Relaxed surfaces of TaMo7 (Immm)

Miller indices refer to the conventional cell with roughly a = 3.2 Å, b = 4.5 Å, c = 18.1 Å. A slab's termination, or an adsorbate's site, needn't be the most stable one. Unless it was free, the lattice is the bulk crystal's, which may come from another functional.

A (001) slab (7 Mo and 1 Ta atoms), relaxed in RPBE with the first 4 atoms held:
8
Lattice="3.1929 0 0 0 4.5106 0 0 0 21.6706" pbc="T T F"
Ta 0 0 6.235
Mo 1.596 2.255 6.329
Mo 1.596 0 8.514
Mo 0 2.255 8.471
Mo 0 0 10.733
Mo 1.596 2.255 10.746
Mo 1.596 0 12.884
Mo 0 2.255 12.86

A (001) slab with S added as an adsorbate (14 Mo, 1 S and 2 Ta atoms), relaxed in RPBE with the first 8 atoms held:
17
Lattice="3.1929 4.5106 0 -3.1929 4.5106 0 0 0 21.6706" pbc="T T F"
Mo 0 2.255 6.325
Mo -1.596 4.511 6.303
Mo 1.596 4.511 6.303
Mo 0 6.766 6.325
Mo -1.596 2.255 8.442
Mo 1.596 2.255 8.442
Mo 0 0 8.458
Mo 0 4.511 8.458
Mo 1.598 4.511 10.645
Mo 0.001 2.255 10.745
Mo -1.595 4.511 10.675
Mo 0.002 6.765 10.745
Mo -1.595 2.277 12.901
Mo -1.595 6.744 12.902
Ta 0.079 4.511 12.955
Ta 3.117 4.511 12.955
S -1.596 4.513 14.721

A (001) slab with S added as an adsorbate (14 Mo, 1 S and 2 Ta atoms), relaxed in RPBE with the first 8 atoms held:
17
Lattice="3.1929 4.5106 0 -3.1929 4.5106 0 0 0 21.6706" pbc="T T F"
Ta 0 0 6.235
Ta 0 4.511 6.235
Mo -1.596 2.255 6.329
Mo 1.596 2.255 6.329
Mo 0 2.255 8.471
Mo -1.596 4.511 8.514
Mo 1.596 4.511 8.514
Mo 0 6.766 8.471
Mo 0 0 10.671
Mo 0 4.511 10.728
Mo 1.596 2.254 10.783
Mo 1.596 6.765 10.783
Mo -0.001 2.235 12.916
Mo -1.694 4.508 12.918
Mo 1.691 4.508 12.919
Mo -0.001 6.781 12.919
S -0.001 4.552 14.604
